Relaxed surfaces of TiVO4 (I-4)

Miller indices refer to the conventional cell with roughly a = 6.4 Å, c = 11.8 Å. A slab's termination, or an adsorbate's site, needn't be the most stable one. Unless it was free, the lattice is the bulk crystal's, which may come from another functional.

A (100) slab with OH added as an adsorbate (1 H, 49 O, 12 Ti and 12 V atoms, net moment 11 μB), relaxed in r2SCAN+U with the first 24 atoms held:
74
Lattice="6.424 0 0 0 11.8504 0 0 0 23.7356" pbc="T T F"
O 1.603 6.587 5.973
O 1.604 9.776 6.039
O 1.601 0.657 6.133
O 1.6 3.796 6.097
V 1.605 5.333 7.015
V 1.605 11.084 7.035
O 3.594 2.198 7.146
O 6.033 2.198 7.147
O 3.564 8.212 7.128
O 6.07 8.219 7.135
Ti 1.602 2.344 7.213
O 3.547 5.138 7.173
O 6.073 5.144 7.164
O 3.584 11.136 7.215
O 6.046 11.135 7.219
V 4.814 6.669 7.433
Ti 4.814 3.719 7.512
Ti 1.603 8.191 7.461
Ti 4.816 9.619 7.499
V 4.814 0.749 7.572
O 1.601 6.6 8.454
O 1.6 3.586 8.632
O 1.607 9.657 8.557
O 1.604 0.728 8.672
O 4.815 0.744 9.294
O 4.817 3.657 9.304
O 4.816 6.709 9.278
O 4.816 9.613 9.312
V 1.604 0.7 10.379
Ti 1.601 3.729 10.498
V 4.813 5.257 10.526
Ti 4.814 2.271 10.629
O 0.341 5.17 10.593
O 2.863 5.167 10.586
O 0.337 8.105 10.572
O 2.872 8.106 10.567
Ti 4.818 8.243 10.634
O 0.34 11.102 10.608
O 2.87 11.101 10.605
O 0.309 2.175 10.66
O 2.894 2.179 10.656
Ti 1.607 9.642 10.698
V 4.817 11.058 10.719
V 1.604 6.64 10.841
O 4.812 3.71 11.894
O 4.805 6.678 11.934
O 4.805 0.775 11.969
O 4.823 9.597 11.953
O 1.602 3.722 12.648
O 1.612 6.644 12.556
O 1.615 9.551 12.576
O 1.611 0.712 12.741
V 4.814 6.689 13.636
V 4.814 0.763 13.678
Ti 4.812 3.727 13.701
Ti 1.602 2.289 13.761
O 3.577 5.204 13.996
O 6.047 5.206 13.99
O 3.571 8.111 14.048
O 6.065 8.098 13.999
Ti 1.596 8.298 13.954
O 3.563 11.193 14.016
O 6.067 11.208 13.98
O 3.584 2.26 14.073
O 6.042 2.257 14.064
V 1.604 5.187 14.185
Ti 4.804 9.643 14.183
V 1.597 11.311 14.176
O 1.596 6.589 15.092
O 1.571 9.768 15.086
O 1.593 0.692 15.238
O 1.598 3.849 15.163
O 4.969 9.669 15.972
H 5.814 9.731 16.432

A (100) slab with O added as an adsorbate (49 O, 12 Ti and 12 V atoms, net moment 10 μB), relaxed in r2SCAN+U with the first 24 atoms held:
73
Lattice="6.424 0 0 0 11.8504 0 0 0 23.7356" pbc="T T F"
O 1.603 6.587 5.973
O 1.604 9.776 6.039
O 1.601 0.657 6.133
O 1.6 3.796 6.097
V 1.605 5.333 7.015
V 1.605 11.084 7.035
O 3.594 2.198 7.146
O 6.033 2.198 7.147
O 3.564 8.212 7.128
O 6.07 8.219 7.135
Ti 1.602 2.344 7.213
O 3.547 5.138 7.173
O 6.073 5.144 7.164
O 3.584 11.136 7.215
O 6.046 11.135 7.219
V 4.814 6.669 7.433
Ti 4.814 3.719 7.512
Ti 1.603 8.191 7.461
Ti 4.816 9.619 7.499
V 4.814 0.749 7.572
O 1.601 6.6 8.454
O 1.6 3.586 8.632
O 1.607 9.657 8.557
O 1.604 0.728 8.672
O 4.816 6.629 9.108
O 4.814 0.747 9.285
O 4.818 3.669 9.292
O 4.814 9.622 9.291
V 1.603 0.699 10.384
Ti 1.608 3.712 10.52
V 4.816 5.202 10.523
O 0.318 8.087 10.518
O 2.884 8.09 10.523
O 0.327 2.194 10.649
O 2.883 2.19 10.644
O 0.326 5.164 10.566
O 2.882 5.171 10.556
O 0.341 11.091 10.613
O 2.861 11.089 10.618
Ti 4.818 2.194 10.731
Ti 4.813 8.305 10.712
Ti 1.599 9.629 10.73
V 4.812 11.107 10.685
V 1.603 6.638 10.806
O 4.818 0.783 11.949
O 4.81 3.707 11.895
O 4.812 6.663 11.894
O 4.815 9.579 11.919
O 1.603 6.631 12.505
O 1.638 3.765 12.647
O 1.59 9.478 12.57
O 1.606 0.72 12.726
V 4.797 6.69 13.625
Ti 4.826 3.681 13.712
V 4.826 0.73 13.803
Ti 1.615 2.25 13.755
O 6.095 2.34 14.044
O 3.63 5.269 13.988
O 6.045 5.253 13.974
O 3.589 7.934 13.988
O 6.042 7.926 14.011
Ti 1.59 8.244 13.995
O 3.487 11.132 14.019
O 3.587 2.306 14.089
V 1.583 5.154 14.139
O 6.101 11.185 14.068
V 1.645 11.287 14.2
Ti 4.835 9.656 14.394
O 1.619 6.571 15.052
O 1.58 9.682 15.076
O 1.626 0.738 15.205
O 1.618 3.877 15.16
O 4.782 9.565 16

A (100) slab with O added as an adsorbate (49 O, 12 Ti and 12 V atoms, net moment 10 μB), relaxed in r2SCAN+U with the first 24 atoms held:
73
Lattice="6.424 0 0 0 11.8504 0 0 0 23.7356" pbc="T T F"
O 1.603 6.587 5.973
O 1.604 9.776 6.039
O 1.601 0.657 6.133
O 1.6 3.796 6.097
V 1.605 5.333 7.015
V 1.605 11.084 7.035
O 3.594 2.198 7.146
O 6.033 2.198 7.147
O 3.564 8.212 7.128
O 6.07 8.219 7.135
Ti 1.602 2.344 7.213
O 3.547 5.138 7.173
O 6.073 5.144 7.164
O 3.584 11.136 7.215
O 6.046 11.135 7.219
V 4.814 6.669 7.433
Ti 4.814 3.719 7.512
Ti 1.603 8.191 7.461
Ti 4.816 9.619 7.499
V 4.814 0.749 7.572
O 1.601 6.6 8.454
O 1.6 3.586 8.632
O 1.607 9.657 8.557
O 1.604 0.728 8.672
O 4.814 6.631 9.107
O 4.814 0.751 9.284
O 4.815 3.675 9.301
O 4.814 9.608 9.286
V 1.603 0.693 10.384
Ti 1.602 3.719 10.533
V 4.814 5.224 10.547
O 0.323 8.092 10.538
O 2.881 8.091 10.539
O 0.309 2.181 10.641
O 2.895 2.182 10.641
O 0.329 5.171 10.569
O 2.875 5.171 10.568
O 0.34 11.098 10.604
O 2.865 11.099 10.606
Ti 4.815 2.251 10.685
Ti 4.814 8.298 10.732
Ti 1.602 9.628 10.749
V 4.814 11.091 10.67
V 1.602 6.643 10.843
O 4.814 3.708 11.892
O 4.815 6.677 11.887
O 4.815 9.617 11.9
O 4.814 0.77 11.958
O 1.602 6.631 12.542
O 1.602 3.715 12.619
O 1.602 9.511 12.574
O 1.602 0.73 12.75
V 4.814 6.703 13.639
V 4.814 0.752 13.704
Ti 4.811 3.727 13.721
Ti 1.6 2.294 13.777
O 3.578 5.208 13.978
O 6.05 5.208 13.979
Ti 1.602 8.29 14.024
O 3.554 11.267 14.047
O 6.075 11.267 14.048
O 3.585 2.276 14.072
O 6.043 2.277 14.072
O 3.559 8.042 14.061
O 6.069 8.043 14.06
V 1.6 5.191 14.187
V 1.601 11.352 14.22
Ti 4.814 9.652 14.475
O 1.601 6.571 15.112
O 1.603 9.787 15.082
O 1.602 3.853 15.158
O 1.601 0.751 15.259
O 4.814 9.663 16.081

A (100) slab with O2H added as an adsorbate (1 H, 50 O, 12 Ti and 12 V atoms, net moment 11 μB), relaxed in r2SCAN+U with the first 24 atoms held:
75
Lattice="6.424 0 0 0 11.8504 0 0 0 23.7356" pbc="T T F"
O 1.603 6.587 5.973
O 1.604 9.776 6.039
O 1.601 0.657 6.133
O 1.6 3.796 6.097
V 1.605 5.333 7.015
V 1.605 11.084 7.035
O 3.594 2.198 7.146
O 6.033 2.198 7.147
O 3.564 8.212 7.128
O 6.07 8.219 7.135
Ti 1.602 2.344 7.213
O 3.547 5.138 7.173
O 6.073 5.144 7.164
O 3.584 11.136 7.215
O 6.046 11.135 7.219
V 4.814 6.669 7.433
Ti 4.814 3.719 7.512
Ti 1.603 8.191 7.461
Ti 4.816 9.619 7.499
V 4.814 0.749 7.572
O 1.601 6.6 8.454
O 1.6 3.586 8.632
O 1.607 9.657 8.557
O 1.604 0.728 8.672
O 4.814 0.74 9.293
O 4.817 3.658 9.303
O 4.819 6.712 9.278
O 4.815 9.612 9.314
V 1.602 0.701 10.381
Ti 1.601 3.729 10.5
V 4.814 5.257 10.522
O 0.309 2.181 10.649
Ti 4.815 2.27 10.622
O 0.344 5.173 10.594
O 2.865 5.166 10.577
O 0.337 8.105 10.576
O 2.873 8.108 10.554
Ti 4.818 8.246 10.641
O 0.338 11.096 10.604
O 2.871 11.106 10.606
O 2.896 2.175 10.657
Ti 1.609 9.644 10.688
V 4.816 11.052 10.73
V 1.61 6.641 10.83
O 4.814 3.709 11.889
O 4.794 6.676 11.927
O 4.834 0.777 11.962
O 4.808 9.598 11.972
O 1.642 6.65 12.547
O 1.605 3.719 12.647
O 1.635 9.545 12.567
O 1.575 0.715 12.717
V 4.836 6.681 13.629
V 4.812 0.759 13.669
Ti 4.814 3.721 13.696
Ti 1.594 2.274 13.752
O 6.095 8.076 13.945
Ti 1.618 8.276 13.93
O 3.539 11.205 13.918
O 3.586 5.192 13.997
O 6.058 5.198 13.982
O 6.057 11.188 14.019
O 3.585 2.248 14.057
O 6.043 2.255 14.07
O 3.608 8.098 14.09
V 1.637 11.296 14.148
V 1.618 5.174 14.183
Ti 4.833 9.64 14.219
O 1.604 6.581 15.085
O 1.574 9.762 15.068
O 1.614 0.68 15.213
O 1.605 3.843 15.165
O 4.376 10.142 15.969
O 5.469 9.241 16.215
H 6.234 9.818 16.403

A (100) slab with O2H added as an adsorbate (1 H, 50 O, 12 Ti and 12 V atoms, net moment 11 μB), relaxed in r2SCAN+U with the first 24 atoms held:
75
Lattice="6.424 0 0 0 11.8504 0 0 0 23.7356" pbc="T T F"
O 1.603 6.587 5.973
O 1.604 9.776 6.039
O 1.601 0.657 6.133
O 1.6 3.796 6.097
V 1.605 5.333 7.015
V 1.605 11.084 7.035
O 3.594 2.198 7.146
O 6.033 2.198 7.147
O 3.564 8.212 7.128
O 6.07 8.219 7.135
Ti 1.602 2.344 7.213
O 3.547 5.138 7.173
O 6.073 5.144 7.164
O 3.584 11.136 7.215
O 6.046 11.135 7.219
V 4.814 6.669 7.433
Ti 4.814 3.719 7.512
Ti 1.603 8.191 7.461
Ti 4.816 9.619 7.499
V 4.814 0.749 7.572
O 1.601 6.6 8.454
O 1.6 3.586 8.632
O 1.607 9.657 8.557
O 1.604 0.728 8.672
O 4.814 0.739 9.281
O 4.816 3.634 9.295
O 4.816 6.713 9.273
O 4.813 9.617 9.328
V 1.602 0.73 10.379
Ti 1.602 3.731 10.503
V 4.814 5.214 10.528
O 0.327 2.172 10.645
O 2.878 2.173 10.645
O 0.338 5.168 10.566
O 2.867 5.166 10.563
O 0.34 8.124 10.551
O 2.868 8.125 10.551
Ti 4.816 8.163 10.603
O 0.272 11.122 10.596
O 2.935 11.123 10.597
Ti 4.814 2.218 10.685
Ti 1.604 9.605 10.71
V 4.815 11.039 10.726
V 1.604 6.625 10.812
O 4.813 0.724 11.895
O 4.814 3.692 11.88
O 4.812 6.663 11.905
O 4.819 9.608 11.9
O 1.608 6.638 12.507
O 1.604 9.571 12.538
O 1.604 3.738 12.633
O 1.601 0.708 12.703
V 4.818 6.686 13.63
Ti 1.601 2.269 13.738
Ti 4.815 3.711 13.702
V 4.809 0.761 13.756
O 3.564 8.095 13.936
O 6.071 8.092 13.912
O 3.577 5.212 13.981
O 6.051 5.212 13.978
Ti 1.598 8.272 13.959
O 3.529 11.126 13.997
O 6.089 11.132 13.998
O 3.561 2.304 14.059
O 6.068 2.307 14.056
Ti 4.803 9.655 14.078
V 1.607 5.172 14.166
V 1.594 11.273 14.156
O 1.595 6.602 15.06
O 1.594 9.722 15.067
O 1.598 0.688 15.191
O 1.602 3.863 15.161
O 4.878 9.429 15.917
O 4.823 8.099 16.421
H 5.574 8.115 17.036

A (100) slab with O2H added as an adsorbate (1 H, 50 O, 12 Ti and 12 V atoms, net moment 11 μB), relaxed in r2SCAN+U with the first 24 atoms held:
75
Lattice="6.424 0 0 0 11.8504 0 0 0 23.7356" pbc="T T F"
O 1.603 6.587 5.973
O 1.604 9.776 6.039
O 1.601 0.657 6.133
O 1.6 3.796 6.097
V 1.605 5.333 7.015
V 1.605 11.084 7.035
O 3.594 2.198 7.146
O 6.033 2.198 7.147
O 3.564 8.212 7.128
O 6.07 8.219 7.135
Ti 1.602 2.344 7.213
O 3.547 5.138 7.173
O 6.073 5.144 7.164
O 3.584 11.136 7.215
O 6.046 11.135 7.219
V 4.814 6.669 7.433
Ti 4.814 3.719 7.512
Ti 1.603 8.191 7.461
Ti 4.816 9.619 7.499
V 4.814 0.749 7.572
O 1.601 6.6 8.454
O 1.6 3.586 8.632
O 1.607 9.657 8.557
O 1.604 0.728 8.672
O 4.814 0.745 9.294
O 4.816 3.656 9.305
O 4.815 6.71 9.282
O 4.815 9.613 9.312
V 1.602 0.703 10.38
Ti 1.601 3.731 10.502
V 4.813 5.253 10.533
Ti 4.814 2.275 10.633
O 0.34 5.169 10.59
O 2.864 5.167 10.587
O 0.335 8.108 10.57
O 2.871 8.108 10.567
Ti 4.816 8.23 10.624
O 0.337 11.102 10.606
O 2.869 11.103 10.607
O 0.307 2.176 10.659
O 2.896 2.177 10.658
Ti 1.603 9.644 10.701
V 4.813 11.068 10.707
V 1.603 6.641 10.839
O 4.813 3.712 11.895
O 4.812 6.673 11.937
O 4.816 9.598 11.947
O 4.813 0.772 11.973
O 1.608 6.642 12.55
O 1.602 3.722 12.647
O 1.607 9.565 12.574
O 1.601 0.717 12.745
V 4.818 6.695 13.644
V 4.814 0.779 13.681
Ti 4.813 3.737 13.704
Ti 1.601 2.287 13.761
O 3.578 5.206 13.996
O 6.051 5.206 13.994
O 3.566 8.112 13.986
O 6.07 8.11 13.962
Ti 1.597 8.301 13.951
O 3.568 11.214 14.018
O 6.057 11.214 14.019
O 3.586 2.266 14.074
O 6.042 2.267 14.074
Ti 4.804 9.649 14.074
V 1.605 5.19 14.186
V 1.597 11.31 14.191
O 1.598 6.598 15.09
O 1.599 9.771 15.082
O 1.601 0.7 15.245
O 1.602 3.857 15.167
O 4.865 9.51 15.925
O 4.779 8.208 16.482
H 5.387 8.299 17.23

A (100) slab with O2H added as an adsorbate (1 H, 50 O, 12 Ti and 12 V atoms, net moment 11 μB), relaxed in r2SCAN+U with the first 24 atoms held:
75
Lattice="6.424 0 0 0 11.8504 0 0 0 23.7356" pbc="T T F"
O 1.603 6.587 5.973
O 1.604 9.776 6.039
O 1.601 0.657 6.133
O 1.6 3.796 6.097
V 1.605 5.333 7.015
V 1.605 11.084 7.035
O 3.594 2.198 7.146
O 6.033 2.198 7.147
O 3.564 8.212 7.128
O 6.07 8.219 7.135
Ti 1.602 2.344 7.213
O 3.547 5.138 7.173
O 6.073 5.144 7.164
O 3.584 11.136 7.215
O 6.046 11.135 7.219
V 4.814 6.669 7.433
Ti 4.814 3.719 7.512
Ti 1.603 8.191 7.461
Ti 4.816 9.619 7.499
V 4.814 0.749 7.572
O 1.601 6.6 8.454
O 1.6 3.586 8.632
O 1.607 9.657 8.557
O 1.604 0.728 8.672
O 4.815 0.74 9.293
O 4.817 3.657 9.303
O 4.82 6.713 9.278
O 4.816 9.613 9.315
V 1.601 0.702 10.379
Ti 1.6 3.73 10.499
V 4.813 5.258 10.522
Ti 4.814 2.271 10.623
O 0.343 5.174 10.594
O 2.865 5.166 10.578
O 0.337 8.106 10.58
O 2.872 8.107 10.554
Ti 4.82 8.247 10.642
O 0.339 11.096 10.607
O 2.871 11.107 10.606
O 0.309 2.179 10.65
O 2.896 2.175 10.658
Ti 1.613 9.644 10.686
V 4.818 11.053 10.731
V 1.61 6.641 10.834
O 4.814 3.71 11.889
O 4.791 6.677 11.926
O 4.831 0.777 11.964
O 4.805 9.6 11.972
O 1.603 3.72 12.641
O 1.642 6.643 12.552
O 1.641 9.544 12.567
O 1.577 0.716 12.728
V 4.836 6.686 13.628
V 4.813 0.763 13.671
Ti 4.813 3.726 13.696
Ti 1.594 2.293 13.759
O 6.095 8.079 13.94
Ti 1.616 8.292 13.935
O 3.536 11.21 13.931
O 3.584 5.198 13.996
O 6.057 5.206 13.98
O 6.055 11.194 14.015
O 3.584 2.255 14.057
O 6.042 2.26 14.071
O 3.607 8.105 14.097
V 1.618 5.189 14.183
Ti 4.828 9.642 14.226
V 1.637 11.315 14.152
O 1.603 6.586 15.091
O 1.56 9.768 15.074
O 1.612 0.689 15.224
O 1.603 3.847 15.158
O 4.405 10.168 15.977
O 5.48 9.241 16.206
H 6.282 9.794 16.31

A (100) slab with O2H added as an adsorbate (1 H, 50 O, 12 Ti and 12 V atoms, net moment 11 μB), relaxed in r2SCAN+U with the first 24 atoms held:
75
Lattice="6.424 0 0 0 11.8504 0 0 0 23.7356" pbc="T T F"
O 1.603 6.587 5.973
O 1.604 9.776 6.039
O 1.601 0.657 6.133
O 1.6 3.796 6.097
V 1.605 5.333 7.015
V 1.605 11.084 7.035
O 3.594 2.198 7.146
O 6.033 2.198 7.147
O 3.564 8.212 7.128
O 6.07 8.219 7.135
Ti 1.602 2.344 7.213
O 3.547 5.138 7.173
O 6.073 5.144 7.164
O 3.584 11.136 7.215
O 6.046 11.135 7.219
V 4.814 6.669 7.433
Ti 4.814 3.719 7.512
Ti 1.603 8.191 7.461
Ti 4.816 9.619 7.499
V 4.814 0.749 7.572
O 1.601 6.6 8.454
O 1.6 3.586 8.632
O 1.607 9.657 8.557
O 1.604 0.728 8.672
O 4.814 0.745 9.294
O 4.815 3.655 9.306
O 4.815 6.708 9.28
O 4.813 9.611 9.311
V 1.602 0.702 10.378
Ti 1.602 3.73 10.503
V 4.815 5.252 10.535
Ti 4.814 2.273 10.633
O 0.34 5.168 10.589
O 2.864 5.166 10.586
O 0.335 8.106 10.571
O 2.871 8.107 10.569
Ti 4.815 8.226 10.622
O 0.336 11.104 10.604
O 2.869 11.105 10.607
O 0.308 2.174 10.658
O 2.895 2.176 10.659
Ti 1.602 9.645 10.699
V 4.813 11.067 10.712
V 1.603 6.639 10.842
O 4.813 3.71 11.897
O 4.811 6.673 11.936
O 4.819 9.598 11.946
O 4.813 0.773 11.979
O 1.599 3.719 12.646
O 1.609 6.636 12.552
O 1.605 9.568 12.572
O 1.598 0.714 12.757
V 4.817 6.698 13.645
V 4.81 0.78 13.688
Ti 4.81 3.738 13.707
Ti 1.597 2.294 13.77
Ti 1.604 8.31 13.948
O 3.576 5.209 13.997
O 6.05 5.208 13.995
O 3.565 8.115 13.981
O 6.072 8.11 13.953
O 3.566 11.215 14.027
O 6.052 11.215 14.032
O 3.582 2.269 14.077
O 6.039 2.27 14.079
Ti 4.815 9.652 14.074
V 1.602 5.197 14.188
V 1.602 11.319 14.198
O 1.591 6.6 15.092
O 1.594 9.771 15.081
O 1.602 3.859 15.167
O 1.598 0.704 15.256
O 4.879 9.472 15.918
O 4.811 8.16 16.458
H 5.498 8.215 17.138

A (100) slab (48 O, 12 Ti and 12 V atoms, net moment 12 μB), relaxed in r2SCAN+U with the first 24 atoms held:
72
Lattice="6.424 0 0 0 11.8504 0 0 0 23.7356" pbc="T T F"
O 1.603 6.587 5.973
O 1.604 9.776 6.039
O 1.601 0.657 6.133
O 1.6 3.796 6.097
V 1.605 5.333 7.015
V 1.605 11.084 7.035
O 3.594 2.198 7.146
O 6.033 2.198 7.147
O 3.564 8.212 7.128
O 6.07 8.219 7.135
Ti 1.602 2.344 7.213
O 3.547 5.138 7.173
O 6.073 5.144 7.164
O 3.584 11.136 7.215
O 6.046 11.135 7.219
V 4.814 6.669 7.433
Ti 4.814 3.719 7.512
Ti 1.603 8.191 7.461
Ti 4.816 9.619 7.499
V 4.814 0.749 7.572
O 1.601 6.6 8.454
O 1.6 3.586 8.632
O 1.607 9.657 8.557
O 1.604 0.728 8.672
O 4.813 0.746 9.292
O 4.815 3.654 9.31
O 4.816 6.694 9.285
O 4.814 9.602 9.312
V 1.604 0.699 10.394
Ti 1.606 3.726 10.518
Ti 4.812 8.136 10.534
O 0.303 2.179 10.642
O 2.9 2.18 10.643
Ti 4.818 2.266 10.649
O 0.334 5.161 10.588
O 2.871 5.162 10.586
V 4.815 5.212 10.579
O 0.324 8.115 10.59
O 2.882 8.115 10.588
O 0.331 11.083 10.622
O 2.873 11.082 10.624
V 4.813 11.098 10.645
Ti 1.599 9.635 10.789
V 1.601 6.631 10.86
O 4.813 3.69 11.912
O 4.814 6.668 11.95
O 4.816 9.585 11.926
O 4.814 0.737 11.976
O 1.604 6.641 12.539
O 1.602 0.741 12.625
O 1.6 9.578 12.649
O 1.602 3.733 12.671
V 4.813 0.706 13.703
Ti 1.603 2.162 13.733
Ti 4.816 3.679 13.731
V 4.815 6.652 13.667
Ti 4.814 9.614 13.734
O 3.587 5.168 14.016
O 6.042 5.168 14.015
O 3.596 2.209 14.059
O 6.033 2.209 14.058
O 3.606 8.096 14.075
O 6.023 8.098 14.073
Ti 1.602 8.246 14.102
O 3.608 11.099 14.059
O 6.018 11.098 14.062
V 1.604 5.088 14.189
V 1.601 11.206 14.158
O 1.602 0.708 15.13
O 1.602 6.534 15.085
O 1.603 3.814 15.204
O 1.602 9.627 15.178

A (100) slab with OH added as an adsorbate (1 H, 49 O, 12 Ti and 12 V atoms, net moment 11 μB), relaxed in r2SCAN+U with the first 24 atoms held:
74
Lattice="6.424 0 0 0 11.8504 0 0 0 23.7356" pbc="T T F"
O 1.603 6.587 5.973
O 1.604 9.776 6.039
O 1.601 0.657 6.133
O 1.6 3.796 6.097
V 1.605 5.333 7.015
V 1.605 11.084 7.035
O 3.594 2.198 7.146
O 6.033 2.198 7.147
O 3.564 8.212 7.128
O 6.07 8.219 7.135
Ti 1.602 2.344 7.213
O 3.547 5.138 7.173
O 6.073 5.144 7.164
O 3.584 11.136 7.215
O 6.046 11.135 7.219
V 4.814 6.669 7.433
Ti 4.814 3.719 7.512
Ti 1.603 8.191 7.461
Ti 4.816 9.619 7.499
V 4.814 0.749 7.572
O 1.601 6.6 8.454
O 1.6 3.586 8.632
O 1.607 9.657 8.557
O 1.604 0.728 8.672
O 4.818 0.751 9.297
O 4.817 3.634 9.299
O 4.816 6.688 9.271
O 4.814 9.632 9.319
V 1.606 0.704 10.38
Ti 1.603 3.711 10.485
V 4.812 5.187 10.542
O 2.878 8.098 10.546
Ti 4.816 8.14 10.497
O 0.338 5.165 10.589
O 2.864 5.169 10.583
O 0.323 8.104 10.555
O 0.339 11.083 10.626
O 2.872 11.089 10.624
O 0.331 2.179 10.674
O 2.878 2.176 10.67
Ti 1.61 9.642 10.702
V 4.821 11.147 10.7
Ti 4.817 2.148 10.769
V 1.601 6.626 10.833
O 4.802 3.7 11.895
O 4.81 6.67 11.929
O 4.796 9.555 11.909
O 4.827 0.76 12.035
O 1.599 6.664 12.545
O 1.613 9.514 12.582
O 1.607 0.662 12.707
O 1.614 3.757 12.651
V 4.81 6.669 13.638
Ti 1.589 2.253 13.689
Ti 4.809 3.705 13.694
Ti 4.792 9.624 13.686
O 6.078 11.041 13.937
O 3.55 2.268 14.028
O 6.067 2.305 13.973
O 3.574 5.211 14
O 6.038 5.204 13.989
Ti 1.593 8.251 13.986
O 3.547 11.085 13.994
V 4.781 0.737 14.078
O 3.585 8.115 14.07
O 6.029 8.124 14.062
V 1.558 11.235 14.137
V 1.603 5.148 14.172
O 1.589 6.575 15.077
O 1.6 9.732 15.09
O 1.53 0.647 15.185
O 1.593 3.827 15.153
O 5.011 0.724 15.823
H 5.902 0.784 16.195

A (100) slab with O added as an adsorbate (49 O, 12 Ti and 12 V atoms, net moment 10 μB), relaxed in r2SCAN+U with the first 24 atoms held:
73
Lattice="6.424 0 0 0 11.8504 0 0 0 23.7356" pbc="T T F"
O 1.603 6.587 5.973
O 1.604 9.776 6.039
O 1.601 0.657 6.133
O 1.6 3.796 6.097
V 1.605 5.333 7.015
V 1.605 11.084 7.035
O 3.594 2.198 7.146
O 6.033 2.198 7.147
O 3.564 8.212 7.128
O 6.07 8.219 7.135
Ti 1.602 2.344 7.213
O 3.547 5.138 7.173
O 6.073 5.144 7.164
O 3.584 11.136 7.215
O 6.046 11.135 7.219
V 4.814 6.669 7.433
Ti 4.814 3.719 7.512
Ti 1.603 8.191 7.461
Ti 4.816 9.619 7.499
V 4.814 0.749 7.572
O 1.601 6.6 8.454
O 1.6 3.586 8.632
O 1.607 9.657 8.557
O 1.604 0.728 8.672
O 4.814 0.749 9.279
O 4.816 3.629 9.295
O 4.817 6.697 9.278
O 4.814 9.635 9.322
V 1.598 0.696 10.362
Ti 1.602 3.728 10.511
V 4.814 5.17 10.543
O 0.333 8.124 10.548
O 2.873 8.122 10.546
Ti 4.821 8.141 10.528
O 0.371 2.082 10.646
O 2.835 2.084 10.647
O 0.34 5.147 10.576
O 2.866 5.146 10.575
O 0.37 11.181 10.611
O 2.836 11.181 10.613
Ti 1.61 9.6 10.748
V 4.814 11.147 10.678
Ti 4.809 2.117 10.801
V 1.604 6.622 10.819
O 4.816 0.744 11.933
O 4.816 3.663 11.892
O 4.814 6.675 11.903
O 4.813 9.576 11.902
O 1.603 6.64 12.505
O 1.603 3.707 12.622
O 1.606 9.517 12.558
O 1.602 0.665 12.79
V 4.813 6.683 13.629
Ti 4.816 3.673 13.724
Ti 4.812 9.683 13.71
Ti 1.604 2.267 13.768
O 3.579 5.222 13.967
O 6.05 5.22 13.969
O 3.598 8.12 14.043
O 6.036 8.122 14.041
Ti 1.599 8.277 14.044
O 6.096 11.048 14.049
O 3.535 11.05 14.047
O 3.548 2.32 14.086
O 6.083 2.32 14.087
V 1.601 5.172 14.164
V 1.601 11.286 14.207
V 4.816 0.744 14.455
O 1.603 6.59 15.075
O 1.605 9.7 15.119
O 1.604 3.87 15.16
O 1.603 0.668 15.261
O 4.815 0.715 16.021

A (100) slab with O added as an adsorbate (49 O, 12 Ti and 12 V atoms, net moment 10 μB), relaxed in r2SCAN+U with the first 24 atoms held:
73
Lattice="6.424 0 0 0 11.8504 0 0 0 23.7356" pbc="T T F"
O 1.603 6.587 5.973
O 1.604 9.776 6.039
O 1.601 0.657 6.133
O 1.6 3.796 6.097
V 1.605 5.333 7.015
V 1.605 11.084 7.035
O 3.594 2.198 7.146
O 6.033 2.198 7.147
O 3.564 8.212 7.128
O 6.07 8.219 7.135
Ti 1.602 2.344 7.213
O 3.547 5.138 7.173
O 6.073 5.144 7.164
O 3.584 11.136 7.215
O 6.046 11.135 7.219
V 4.814 6.669 7.433
Ti 4.814 3.719 7.512
Ti 1.603 8.191 7.461
Ti 4.816 9.619 7.499
V 4.814 0.749 7.572
O 1.601 6.6 8.454
O 1.6 3.586 8.632
O 1.607 9.657 8.557
O 1.604 0.728 8.672
O 4.81 0.74 9.29
O 4.814 3.638 9.297
O 4.818 6.697 9.272
O 4.812 9.621 9.316
V 1.583 0.735 10.382
Ti 1.605 3.721 10.496
O 2.87 8.123 10.548
Ti 4.769 8.127 10.508
O 0.335 5.166 10.587
O 2.865 5.168 10.585
V 4.816 5.184 10.556
O 0.325 8.123 10.553
O 0.283 11.097 10.588
O 2.93 11.098 10.589
O 0.337 2.176 10.66
O 2.86 2.177 10.666
Ti 1.536 9.608 10.723
V 4.758 11.145 10.701
Ti 4.806 2.177 10.779
V 1.597 6.622 10.83
O 4.818 0.707 11.876
O 4.813 3.689 11.913
O 4.813 6.688 11.914
O 4.814 9.628 11.875
O 1.601 6.672 12.52
O 1.599 9.543 12.558
O 1.602 0.672 12.714
O 1.601 3.752 12.66
V 4.815 6.687 13.64
Ti 1.602 2.258 13.734
Ti 4.814 3.681 13.737
Ti 4.812 9.694 13.705
O 3.582 5.228 13.99
O 6.045 5.227 13.991
O 3.598 8.142 14.035
O 6.031 8.143 14.036
Ti 1.601 8.264 14.022
O 3.538 11.058 14.026
O 6.089 11.057 14.029
O 3.546 2.312 14.07
O 6.082 2.312 14.071
V 1.603 5.158 14.175
V 1.6 11.256 14.16
V 4.813 0.75 14.45
O 1.602 6.602 15.068
O 1.604 9.714 15.098
O 1.601 0.66 15.192
O 1.603 3.865 15.176
O 4.813 0.71 16.016
